Relaxed structures from a DFT study of these cases:
- WCl5 adsorbed on a full inhibitor layer of (dimethylamino)trimethylsilane (bound by SiMe3(NMe2) + H* → SiC3H9* + C2H7N; 2.7 per nm²) on amorphous Al2O3 with 7.2 OH per nm²
- the reaction O-[C3H9Si]* + WCl5 → O-WCl4* + [C3H9Si]Cl at a full inhibitor layer of (dimethylamino)trimethylsilane (bound by SiMe3(NMe2) + H* → SiC3H9* + C2H7N; 2.7 per nm²) on amorphous Al2O3 with 7.2 OH per nm²
- the reaction O-H* + WCl5 → O-WCl4* + HCl at a full inhibitor layer of (dimethylamino)trimethylsilane (bound by SiMe3(NMe2) + H* → SiC3H9* + C2H7N; 2.7 per nm²) on amorphous Al2O3 with 7.2 OH per nm²
- WCl5 adsorbed on a full inhibitor layer of (dimethylamino)trimethylsilane (bound by SiMe3(NMe2) + H* → SiC3H9* + C2H7N; 2.7 per nm²), less one molecule per cell, on amorphous Al2O3 with 7.2 OH per nm²
- the reaction O-H* + WCl5 → O-WCl4* + HCl at a full inhibitor layer of (dimethylamino)trimethylsilane (bound by SiMe3(NMe2) + H* → SiC3H9* + C2H7N; 2.7 per nm²), less one molecule per cell, on amorphous Al2O3 with 7.2 OH per nm²
- the reaction O-[C3H9Si]* + WCl5 → O-WCl4* + [C3H9Si]Cl at a full inhibitor layer of (dimethylamino)trimethylsilane (bound by SiMe3(NMe2) + H* → SiC3H9* + C2H7N; 2.7 per nm²), less one molecule per cell, on amorphous Al2O3 with 7.2 OH per nm²

They can include metastable forms and reference structures, such as a clean host or a free molecule. Learned potentials proposed many of the starting structures, and made any amorphous part.

A slab (Al36C6H30O61Si2), relaxed in r2SCAN+rVV10 with the first 52 atoms held:
135
Lattice="10.3634 0 0 -0.0736 10.699 0 0 0 27.5" pbc="T T F"
H 0.559 4.656 6
H 9.607 0.713 6.199
H 5.632 10.403 6.731
O 0.467 5.129 6.829
O 9.748 10.666 6.761
H 9.216 6.821 7.071
O 5.081 10.394 7.52
H 5.85 3.325 7.611
H 1.074 0.032 7.696
O 8.667 6.339 7.703
O 9.895 2.857 7.856
O 7.309 9.059 7.923
O 7.394 1.112 8.008
O 5.21 2.731 8.013
O 2.407 3.369 8.13
Al 9.449 4.684 8.081
Al 1.776 5.05 8.104
O 2.843 6.349 8.106
Al 8.641 10.293 8.097
O 1.708 0.529 8.281
Al 1.059 2.227 8.485
Al 5.694 1.061 8.626
O 7.882 4.029 8.639
O 9.609 8.793 8.656
Al 8.473 2.212 8.85
Al 5.698 9.097 8.78
Al 8.071 7.672 8.858
O 3.776 9.044 9.201
Al 3.864 3.176 9.336
O 0.419 4.942 9.326
O 9.387 0.712 9.424
Al 3.141 7.388 9.432
O 4.031 1.361 9.509
O 6.329 7.542 9.528
Al 2.936 10.63 9.5
O 5.972 10.427 9.972
Al 6.879 4.149 10.114
O 0.801 2.328 10.245
O 5.134 4.168 10.174
Al 10.305 8.272 10.16
O 1.593 7.613 10.329
O 9.011 7.104 10.36
O 7.605 2.534 10.503
O 2.728 4.054 10.619
Al 0.226 0.58 10.739
O 4.096 6.629 10.674
Al 0.954 4.024 10.781
O 1.936 10.629 10.955
O 7.274 5.504 11.122
Al 5.875 6.843 11.183
O 9.971 9.604 11.252
Al 4.009 4.947 11.604
Al 5.879 10.122 11.643
Al 8.892 5.927 11.702
O 10.067 4.554 11.955
Al 8.007 1.816 12.092
Al 1.995 7.278 12.081
O 9.728 1.312 12.203
O 6.369 8.454 12.197
O 4.382 10.546 12.505
O 6.874 0.552 12.585
O 2.477 5.65 12.566
O 5.238 5.973 12.618
O 0.287 7.442 12.674
Al 2.548 10.398 12.687
O 4.491 3.602 12.81
Al 10.099 9.144 12.902
O 2.754 8.53 13.07
O 7.604 3.118 13.174
O 2.3 1.442 13.3
O 8.628 5.937 13.507
O 0.894 10.239 13.524
Al 0.379 1.226 13.717
Al 3.507 2.548 13.798
Al 6.013 3.341 13.809
Al 9.706 4.351 13.826
Al 7.075 8.52 13.876
Al 5.36 0.232 14.046
O 8.826 8.621 13.965
Al 2.261 5.392 14.3
Al 5.146 6.152 14.321
O 0.219 2.89 14.36
O 5.059 1.913 14.5
O 0.56 5.529 14.54
Al 9.963 7.056 14.451
O 2.583 3.711 14.808
O 6.502 7.152 14.802
O 6.624 9.995 14.799
O 9.433 0.839 14.948
H 1.625 3.338 14.851
O 6.04 4.725 14.93
O 3.503 6.543 14.875
Al 2.864 8.337 14.94
O 3.886 10 14.916
Al 7.655 5.633 15.09
O 1.001 8.052 15.188
O 8.651 4.164 15.345
Al 8.043 10.658 15.695
Al 9.253 2.518 15.767
O 8.863 6.76 15.938
H 3.919 10.058 15.888
H 0.843 8.362 16.089
O 7.624 1.613 16.293
H 8.556 7.6 16.332
O 3.101 8.551 16.688
O 8.46 9.477 16.882
H 7.038 1.874 17.004
H 0.634 5.599 17.121
O 10.173 2.571 17.223
H 3.067 7.789 17.265
H 2.093 4.689 17.561
H 0.648 0.328 17.918
C 1.124 5.045 17.925
H 1.124 9.345 17.96
H 8.25 4.798 18.25
Si 9.026 9.564 18.432
C 0.454 10.07 18.432
Si 0.048 3.601 18.457
H 9.401 7.126 18.656
H 1.308 5.73 18.757
H 8.299 1.132 18.981
C 8.759 4.256 19.053
H 7.785 7.557 19.217
C 8.829 7.88 19.201
H 6.953 10.633 19.3
C 8.099 0.133 19.374
H 8.107 3.441 19.381
H 1.83 2.254 19.54
H 0.813 10.202 19.457
C 0.894 2.712 19.866
H 8.865 4.946 19.893
H 9.19 7.883 20.233
H 0.263 1.919 20.273
H 8.361 0.141 20.435
H 1.125 3.405 20.679

A slab (Al36C6Cl5H30O61Si2W, net moment 1 μB), relaxed in r2SCAN+rVV10 with the first 52 atoms held:
141
Lattice="10.3634 0 0 -0.0736 10.699 0 0 0 30" pbc="T T F"
H 0.559 4.656 6
H 9.607 0.713 6.199
H 5.632 10.403 6.731
O 0.467 5.129 6.829
O 9.748 10.666 6.761
H 9.216 6.821 7.071
O 5.081 10.394 7.52
H 5.85 3.325 7.611
H 1.074 0.032 7.696
O 8.667 6.339 7.703
O 9.895 2.857 7.856
O 7.309 9.059 7.923
O 7.394 1.112 8.008
O 5.21 2.731 8.013
O 2.407 3.369 8.13
Al 9.449 4.684 8.081
Al 1.776 5.05 8.104
O 2.843 6.349 8.106
Al 8.641 10.293 8.097
O 1.708 0.529 8.281
Al 1.059 2.227 8.485
Al 5.694 1.061 8.626
O 7.882 4.029 8.639
O 9.609 8.793 8.656
Al 8.473 2.212 8.85
Al 5.698 9.097 8.78
Al 8.071 7.672 8.858
O 3.776 9.044 9.201
Al 3.864 3.176 9.336
O 0.419 4.942 9.326
O 9.387 0.712 9.424
Al 3.141 7.388 9.432
O 4.031 1.361 9.509
O 6.329 7.542 9.528
Al 2.936 10.63 9.5
O 5.972 10.427 9.972
Al 6.879 4.149 10.114
O 0.801 2.328 10.245
O 5.134 4.168 10.174
Al 10.305 8.272 10.16
O 1.593 7.613 10.329
O 9.011 7.104 10.36
O 7.605 2.534 10.503
O 2.728 4.054 10.619
Al 0.226 0.58 10.739
O 4.096 6.629 10.674
Al 0.954 4.024 10.781
O 1.936 10.629 10.955
O 7.274 5.504 11.122
Al 5.875 6.843 11.183
O 9.971 9.604 11.252
Al 4.009 4.947 11.604
Al 5.887 10.112 11.646
Al 8.882 5.931 11.716
O 10.07 4.566 11.953
Al 8.01 1.813 12.093
Al 1.997 7.272 12.073
O 9.733 1.311 12.204
O 6.382 8.45 12.21
O 4.393 10.525 12.535
O 6.879 0.544 12.592
O 2.486 5.652 12.567
O 5.236 5.976 12.611
O 0.304 7.463 12.683
Al 2.551 10.41 12.679
O 4.5 3.593 12.804
Al 10.106 9.16 12.901
O 2.762 8.535 13.049
O 7.607 3.111 13.171
O 2.319 1.44 13.302
O 8.632 5.952 13.525
O 0.903 10.25 13.527
Al 0.387 1.244 13.717
Al 3.516 2.555 13.808
Al 6.022 3.335 13.806
Al 9.716 4.376 13.83
Al 7.095 8.511 13.898
O 8.843 8.639 13.968
Al 5.392 0.227 14.052
O 0.263 2.918 14.343
Al 2.275 5.392 14.302
Al 5.174 6.146 14.311
Al 9.969 7.067 14.443
O 5.06 1.896 14.504
O 0.579 5.556 14.532
H 1.6 3.344 14.798
O 2.586 3.716 14.8
O 6.504 7.155 14.83
O 6.644 9.994 14.824
O 9.446 0.883 14.944
O 6.041 4.718 14.906
O 3.521 6.571 14.852
Al 2.871 8.318 14.874
O 3.869 9.916 14.982
Al 7.651 5.623 15.215
O 1.058 8.083 15.217
O 8.682 4.165 15.332
Al 8.072 10.684 15.713
Al 9.282 2.543 15.804
O 8.901 6.805 15.928
H 3.904 10.209 15.915
H 0.815 8.385 16.103
O 7.663 1.627 16.33
H 8.619 7.632 16.364
O 3.144 8.236 16.799
O 8.618 9.52 16.864
H 7.072 1.876 17.044
H 1.743 5.38 17.082
O 10.23 2.635 17.228
H 0.008 5.659 17.289
H 0.803 0.429 17.401
H 2.969 2.782 17.607
H 1.284 9.465 17.703
Cl 7.147 4.871 17.836
C 0.905 5.281 17.779
Cl 6.289 8.174 18.052
C 0.677 10.285 18.093
Cl 4.364 10.675 18.071
H 5.957 5.339 18.179
Si 0.704 3.501 18.326
W 4.056 8.333 18.275
Si 9.285 9.734 18.369
C 2.417 2.796 18.553
H 1.134 5.915 18.639
H 9.513 7.265 18.645
Cl 4.103 6.031 18.785
H 8.565 1.318 18.936
H 2.405 1.78 18.946
H 1.154 10.59 19.027
H 7.333 0.098 19.329
C 8.404 0.314 19.333
H 2.982 3.416 19.254
C 9.32 8.116 19.3
H 8.396 7.912 19.844
H 9.168 3.849 19.908
C 10.195 3.481 19.979
H 10.133 8.147 20.033
Cl 2.98 8.661 20.25
H 8.731 0.321 20.377
H 10.159 2.476 20.406
H 0.364 4.121 20.688

A slab (Al36C6Cl4H29O61Si2W, net moment 1 μB), relaxed in r2SCAN+rVV10 with the first 52 atoms held:
139
Lattice="10.3634 0 0 -0.0736 10.699 0 0 0 30" pbc="T T F"
H 0.559 4.656 6
H 9.607 0.713 6.199
H 5.632 10.403 6.731
O 0.467 5.129 6.829
O 9.748 10.666 6.761
H 9.216 6.821 7.071
O 5.081 10.394 7.52
H 5.85 3.325 7.611
H 1.074 0.032 7.696
O 8.667 6.339 7.703
O 9.895 2.857 7.856
O 7.309 9.059 7.923
O 7.394 1.112 8.008
O 5.21 2.731 8.013
O 2.407 3.369 8.13
Al 9.449 4.684 8.081
Al 1.776 5.05 8.104
O 2.843 6.349 8.106
Al 8.641 10.293 8.097
O 1.708 0.529 8.281
Al 1.059 2.227 8.485
Al 5.694 1.061 8.626
O 7.882 4.029 8.639
O 9.609 8.793 8.656
Al 8.473 2.212 8.85
Al 5.698 9.097 8.78
Al 8.071 7.672 8.858
O 3.776 9.044 9.201
Al 3.864 3.176 9.336
O 0.419 4.942 9.326
O 9.387 0.712 9.424
Al 3.141 7.388 9.432
O 4.031 1.361 9.509
O 6.329 7.542 9.528
Al 2.936 10.63 9.5
O 5.972 10.427 9.972
Al 6.879 4.149 10.114
O 0.801 2.328 10.245
O 5.134 4.168 10.174
Al 10.305 8.272 10.16
O 1.593 7.613 10.329
O 9.011 7.104 10.36
O 7.605 2.534 10.503
O 2.728 4.054 10.619
Al 0.226 0.58 10.739
O 4.096 6.629 10.674
Al 0.954 4.024 10.781
O 1.936 10.629 10.955
O 7.274 5.504 11.122
Al 5.875 6.843 11.183
O 9.971 9.604 11.252
Al 4.009 4.947 11.604
Al 5.876 10.119 11.645
Al 8.887 5.923 11.703
O 10.074 4.562 11.956
Al 8.002 1.814 12.097
Al 2.004 7.278 12.079
O 9.728 1.315 12.199
O 6.377 8.454 12.192
O 4.382 10.531 12.534
O 6.872 0.545 12.589
O 2.486 5.653 12.57
O 5.239 5.97 12.61
O 0.313 7.468 12.693
Al 2.541 10.41 12.686
O 4.493 3.603 12.821
Al 10.103 9.161 12.9
O 2.762 8.537 13.067
O 7.59 3.111 13.176
O 2.303 1.444 13.299
O 8.643 5.953 13.505
O 0.892 10.252 13.538
Al 0.364 1.244 13.721
Al 3.505 2.55 13.806
Al 6.011 3.331 13.829
Al 9.727 4.376 13.837
Al 7.094 8.521 13.869
O 8.844 8.629 13.965
Al 5.373 0.22 14.059
Al 2.276 5.39 14.306
Al 5.165 6.144 14.31
O 0.236 2.91 14.364
O 5.045 1.893 14.505
O 0.579 5.562 14.534
Al 9.985 7.083 14.458
H 1.614 3.344 14.842
O 2.583 3.714 14.807
O 6.513 7.152 14.778
O 6.628 9.978 14.806
O 9.393 0.878 14.918
O 6.048 4.727 14.932
O 3.52 6.564 14.853
Al 2.886 8.318 14.905
O 3.868 9.917 14.988
Al 7.663 5.651 15.1
O 8.657 4.184 15.334
O 1.071 8.084 15.251
Al 8.033 10.676 15.711
Al 9.208 2.532 15.777
O 8.883 6.787 15.925
H 3.977 10.169 15.93
H 0.814 8.469 16.101
O 7.577 1.621 16.28
H 8.594 7.617 16.353
O 3.243 8.217 16.817
O 8.612 9.521 16.85
H 7.01 1.825 17.026
H 0.427 5.567 16.967
H 0.844 0.367 17.06
O 10.087 2.563 17.246
H 1.954 4.721 17.313
H 1.443 9.507 17.612
C 1.009 5.068 17.742
C 0.78 10.336 17.871
Cl 4.878 10.532 17.897
Cl 6.391 7.683 18.009
W 4.206 8.249 18.272
Si 9.425 9.715 18.282
Si 0.04 3.633 18.435
H 8.202 4.803 18.401
H 9.882 7.272 18.43
H 1.253 5.792 18.52
H 1.316 0.121 18.734
H 8.554 1.201 18.967
Cl 3.914 6.103 19.049
C 9.612 8.066 19.13
C 8.8 4.285 19.158
C 8.577 0.195 19.389
H 1.991 2.43 19.373
H 7.477 10.555 19.546
H 8.187 3.486 19.582
H 8.706 7.752 19.651
C 1.052 2.822 19.775
H 0.053 8.131 19.869
H 8.994 5.004 19.958
Cl 3.206 8.997 20.174
H 0.521 1.997 20.255
H 9.059 0.259 20.368
H 1.307 3.549 20.55

A slab (Al36C6H30O61Si2), relaxed in r2SCAN+rVV10 with the first 52 atoms held:
135
Lattice="10.3634 0 0 -0.0736 10.699 0 0 0 27.5" pbc="T T F"
H 0.559 4.656 6
H 9.607 0.713 6.199
H 5.632 10.403 6.731
O 0.467 5.129 6.829
O 9.748 10.666 6.761
H 9.216 6.821 7.071
O 5.081 10.394 7.52
H 5.85 3.325 7.611
H 1.074 0.032 7.696
O 8.667 6.339 7.703
O 9.895 2.857 7.856
O 7.309 9.059 7.923
O 7.394 1.112 8.008
O 5.21 2.731 8.013
O 2.407 3.369 8.13
Al 9.449 4.684 8.081
Al 1.776 5.05 8.104
O 2.843 6.349 8.106
Al 8.641 10.293 8.097
O 1.708 0.529 8.281
Al 1.059 2.227 8.485
Al 5.694 1.061 8.626
O 7.882 4.029 8.639
O 9.609 8.793 8.656
Al 8.473 2.212 8.85
Al 5.698 9.097 8.78
Al 8.071 7.672 8.858
O 3.776 9.044 9.201
Al 3.864 3.176 9.336
O 0.419 4.942 9.326
O 9.387 0.712 9.424
Al 3.141 7.388 9.432
O 4.031 1.361 9.509
O 6.329 7.542 9.528
Al 2.936 10.63 9.5
O 5.972 10.427 9.972
Al 6.879 4.149 10.114
O 0.801 2.328 10.245
O 5.134 4.168 10.174
Al 10.305 8.272 10.16
O 1.593 7.613 10.329
O 9.011 7.104 10.36
O 7.605 2.534 10.503
O 2.728 4.054 10.619
Al 0.226 0.58 10.739
O 4.096 6.629 10.674
Al 0.954 4.024 10.781
O 1.936 10.629 10.955
O 7.274 5.504 11.122
Al 5.875 6.843 11.183
O 9.971 9.604 11.252
Al 4.009 4.947 11.604
Al 5.879 10.122 11.641
Al 8.893 5.927 11.702
O 10.065 4.55 11.953
Al 8.006 1.817 12.091
Al 1.993 7.276 12.082
O 9.727 1.312 12.203
O 6.369 8.455 12.198
O 4.38 10.544 12.5
O 6.87 0.558 12.58
O 2.479 5.65 12.568
O 5.236 5.975 12.621
O 0.28 7.434 12.668
Al 2.546 10.395 12.687
O 4.495 3.598 12.803
Al 10.098 9.138 12.902
O 2.746 8.53 13.072
O 7.607 3.122 13.175
O 2.299 1.438 13.298
O 8.623 5.927 13.508
O 0.889 10.236 13.527
Al 0.374 1.222 13.716
Al 3.507 2.546 13.788
Al 6.013 3.342 13.807
Al 9.699 4.342 13.824
Al 7.071 8.522 13.878
Al 5.356 0.234 14.039
O 8.823 8.612 13.963
Al 2.259 5.395 14.303
Al 5.142 6.158 14.324
O 0.22 2.886 14.36
Al 9.957 7.045 14.448
O 5.058 1.914 14.497
O 0.556 5.522 14.535
H 1.621 3.336 14.832
O 2.581 3.709 14.792
O 6.502 7.154 14.806
O 6.622 10.004 14.791
O 9.427 0.836 14.949
O 6.035 4.726 14.929
O 3.498 6.553 14.88
Al 2.85 8.344 14.946
O 3.886 10 14.908
Al 7.652 5.623 15.091
O 0.986 8.044 15.187
O 8.651 4.154 15.353
Al 8.036 10.663 15.701
Al 9.269 2.514 15.78
O 8.86 6.75 15.941
H 3.9 10.082 15.878
H 0.812 8.383 16.076
O 7.644 1.611 16.33
H 8.537 7.603 16.292
O 3.058 8.605 16.692
O 8.407 9.443 16.859
H 0.953 5.507 17.049
H 7.094 1.864 17.072
O 10.225 2.557 17.212
H 2.908 7.887 17.307
H 2.379 4.498 17.38
C 1.46 4.907 17.81
H 0.108 7.672 18.283
Si 0.311 3.55 18.414
H 8.66 4.957 18.35
H 0.708 9.338 18.424
Si 8.587 9.254 18.483
H 1.74 5.568 18.636
H 7.502 7.024 18.58
H 6.321 8.317 18.815
C -0.043 8.632 18.79
H 8.983 0.972 18.898
C 9.158 4.38 19.136
C 7.337 7.993 19.056
C 8.366 0.186 19.342
H 7.316 0.486 19.266
H 2.062 2.037 19.291
H 8.445 3.649 19.527
C 1.202 2.556 19.723
H 9.402 5.072 19.946
H 0.15 8.466 19.853
H 7.39 7.834 20.136
H 0.551 1.799 20.166
H 8.606 0.126 20.407
H 1.569 3.194 20.531

A slab (Al36C6Cl5H30O61Si2W, net moment 1 μB), relaxed in r2SCAN+rVV10 with the first 52 atoms held:
141
Lattice="10.3634 0 0 -0.0736 10.699 0 0 0 30" pbc="T T F"
H 0.559 4.656 6
H 9.607 0.713 6.199
H 5.632 10.403 6.731
O 0.467 5.129 6.829
O 9.748 10.666 6.761
H 9.216 6.821 7.071
O 5.081 10.394 7.52
H 5.85 3.325 7.611
H 1.074 0.032 7.696
O 8.667 6.339 7.703
O 9.895 2.857 7.856
O 7.309 9.059 7.923
O 7.394 1.112 8.008
O 5.21 2.731 8.013
O 2.407 3.369 8.13
Al 9.449 4.684 8.081
Al 1.776 5.05 8.104
O 2.843 6.349 8.106
Al 8.641 10.293 8.097
O 1.708 0.529 8.281
Al 1.059 2.227 8.485
Al 5.694 1.061 8.626
O 7.882 4.029 8.639
O 9.609 8.793 8.656
Al 8.473 2.212 8.85
Al 5.698 9.097 8.78
Al 8.071 7.672 8.858
O 3.776 9.044 9.201
Al 3.864 3.176 9.336
O 0.419 4.942 9.326
O 9.387 0.712 9.424
Al 3.141 7.388 9.432
O 4.031 1.361 9.509
O 6.329 7.542 9.528
Al 2.936 10.63 9.5
O 5.972 10.427 9.972
Al 6.879 4.149 10.114
O 0.801 2.328 10.245
O 5.134 4.168 10.174
Al 10.305 8.272 10.16
O 1.593 7.613 10.329
O 9.011 7.104 10.36
O 7.605 2.534 10.503
O 2.728 4.054 10.619
Al 0.226 0.58 10.739
O 4.096 6.629 10.674
Al 0.954 4.024 10.781
O 1.936 10.629 10.955
O 7.274 5.504 11.122
Al 5.875 6.843 11.183
O 9.971 9.604 11.252
Al 4.009 4.947 11.604
Al 5.883 10.119 11.637
Al 8.893 5.928 11.706
O 10.065 4.548 11.96
Al 8.01 1.809 12.088
Al 1.991 7.279 12.079
O 9.729 1.306 12.209
O 6.37 8.45 12.187
O 4.381 10.544 12.481
O 6.882 0.549 12.568
O 2.472 5.655 12.563
O 5.236 5.969 12.615
O 0.278 7.437 12.679
Al 2.548 10.392 12.702
O 4.502 3.592 12.788
Al 10.09 9.138 12.902
O 2.749 8.526 13.066
O 7.629 3.092 13.213
O 2.279 1.446 13.289
O 8.625 5.923 13.516
O 0.886 10.228 13.535
Al 0.369 1.205 13.722
Al 3.506 2.541 13.773
Al 6.013 3.342 13.798
Al 9.697 4.354 13.834
Al 7.068 8.525 13.865
Al 5.327 0.233 14.031
O 8.819 8.625 13.974
Al 2.255 5.415 14.301
Al 5.141 6.153 14.317
O 0.153 2.858 14.389
O 5.064 1.914 14.474
O 0.553 5.517 14.547
Al 9.967 7.051 14.466
O 2.58 3.727 14.73
O 6.502 7.154 14.781
O 6.582 9.997 14.772
H 1.654 3.352 14.853
O 6.042 4.727 14.915
O 3.503 6.558 14.865
Al 2.86 8.349 14.944
O 3.792 10.063 14.86
O 9.4 0.785 14.973
Al 7.644 5.648 15.102
O 1.001 8.045 15.204
O 8.635 4.168 15.384
Al 9.147 2.488 15.675
Al 7.986 10.622 15.73
H 3.693 10.27 15.807
O 8.866 6.766 15.938
H 0.847 8.354 16.107
O 7.629 1.604 16.338
H 8.558 7.604 16.335
O 3.139 8.592 16.668
O 8.173 9.404 16.939
Cl 3.131 1.687 17.063
H 7.099 1.84 17.106
O 10.182 2.55 17.186
H 5.539 7.565 17.23
H 2.957 7.903 17.308
H 6.287 3.848 17.426
H 5.309 10.439 17.401
H 6.964 6.623 17.737
Cl 2.016 4.58 17.869
C 6.309 7.455 17.997
W 1.244 2.37 18.178
H 9.009 5.023 18.21
Si 7.197 9.085 18.244
C 5.913 3.944 18.45
C 5.827 10.35 18.36
H 5.272 4.828 18.466
Cl 0.909 0.132 18.698
H 6.232 0.634 18.693
H 5.271 3.085 18.659
H 5.803 7.186 18.93
H 5.068 10.01 19.071
C 8.697 5.154 19.25
H 8.442 6.203 19.396
Si 7.272 4.06 19.719
H 9.102 8.378 19.653
C 8.24 9.037 19.782
Cl 8.063 2.125 19.855
H 9.558 4.933 19.885
H 8.629 10.025 20.028
Cl 1.194 2.829 20.406
H 7.665 8.677 20.639
C 6.586 4.488 21.39
H 6.158 5.494 21.378
H 5.798 3.792 21.683
H 7.366 4.462 22.152

A slab (Al36C3Cl4H21O61SiW, net moment 1 μB), relaxed in r2SCAN+rVV10 with the first 52 atoms held:
127
Lattice="10.3634 0 0 -0.0736 10.699 0 0 0 30" pbc="T T F"
H 0.559 4.656 6
H 9.607 0.713 6.199
H 5.632 10.403 6.731
O 0.467 5.129 6.829
O 9.748 10.666 6.761
H 9.216 6.821 7.071
O 5.081 10.394 7.52
H 5.85 3.325 7.611
H 1.074 0.032 7.696
O 8.667 6.339 7.703
O 9.895 2.857 7.856
O 7.309 9.059 7.923
O 7.394 1.112 8.008
O 5.21 2.731 8.013
O 2.407 3.369 8.13
Al 9.449 4.684 8.081
Al 1.776 5.05 8.104
O 2.843 6.349 8.106
Al 8.641 10.293 8.097
O 1.708 0.529 8.281
Al 1.059 2.227 8.485
Al 5.694 1.061 8.626
O 7.882 4.029 8.639
O 9.609 8.793 8.656
Al 8.473 2.212 8.85
Al 5.698 9.097 8.78
Al 8.071 7.672 8.858
O 3.776 9.044 9.201
Al 3.864 3.176 9.336
O 0.419 4.942 9.326
O 9.387 0.712 9.424
Al 3.141 7.388 9.432
O 4.031 1.361 9.509
O 6.329 7.542 9.528
Al 2.936 10.63 9.5
O 5.972 10.427 9.972
Al 6.879 4.149 10.114
O 0.801 2.328 10.245
O 5.134 4.168 10.174
Al 10.305 8.272 10.16
O 1.593 7.613 10.329
O 9.011 7.104 10.36
O 7.605 2.534 10.503
O 2.728 4.054 10.619
Al 0.226 0.58 10.739
O 4.096 6.629 10.674
Al 0.954 4.024 10.781
O 1.936 10.629 10.955
O 7.274 5.504 11.122
Al 5.875 6.843 11.183
O 9.971 9.604 11.252
Al 4.009 4.947 11.604
Al 5.883 10.119 11.639
Al 8.892 5.929 11.703
O 10.068 4.554 11.96
Al 8.01 1.805 12.087
Al 1.993 7.288 12.082
O 9.732 1.309 12.206
O 6.366 8.446 12.186
O 4.382 10.546 12.49
O 6.891 0.538 12.574
O 2.472 5.66 12.558
O 5.236 5.968 12.617
O 0.283 7.448 12.686
Al 2.547 10.396 12.701
O 4.496 3.591 12.794
Al 10.088 9.148 12.904
O 2.754 8.532 13.073
O 7.619 3.082 13.213
O 2.278 1.454 13.278
O 8.627 5.936 13.509
O 0.888 10.233 13.533
Al 0.38 1.215 13.718
Al 3.503 2.539 13.785
Al 6.007 3.34 13.798
Al 9.709 4.369 13.831
Al 7.062 8.515 13.862
Al 5.321 0.229 14.043
O 8.813 8.635 13.973
Al 2.258 5.421 14.293
Al 5.14 6.15 14.32
O 0.151 2.868 14.382
O 5.059 1.912 14.485
Al 9.969 7.06 14.466
O 0.558 5.527 14.552
O 2.59 3.739 14.739
O 6.499 7.151 14.793
O 6.571 9.978 14.78
O 9.395 0.794 14.943
H 1.679 3.354 14.894
O 6.041 4.724 14.917
O 3.503 6.562 14.864
O 3.787 10.071 14.877
Al 2.862 8.355 14.953
Al 7.643 5.651 15.097
O 1.005 8.049 15.211
O 8.633 4.178 15.36
Al 9.112 2.489 15.623
Al 7.995 10.613 15.688
H 3.706 10.267 15.828
O 8.865 6.768 15.934
H 0.857 8.325 16.125
O 7.586 1.598 16.26
H 8.559 7.614 16.316
O 3.143 8.584 16.68
H 6.936 1.886 16.905
O 8.321 9.434 16.895
Cl 2.615 1.611 17.091
O 10.061 2.536 17.187
H 3.023 7.87 17.306
H 5.758 7.901 17.56
Cl 2.262 4.742 17.808
H 7.035 6.763 18.057
W 1.001 2.882 18.286
C 6.531 7.702 18.309
Si 7.749 9.117 18.417
H 6.062 0.181 18.474
H 7.61 0.805 19.104
H 9.688 7.75 19.098
C 6.873 10.634 19.073
H 6.031 7.544 19.268
C 9.195 8.646 19.488
H 9.937 9.446 19.535
Cl 10.174 4.21 19.759
Cl 1.27 1.371 19.966
H 6.519 10.463 20.093
H 8.879 8.422 20.509
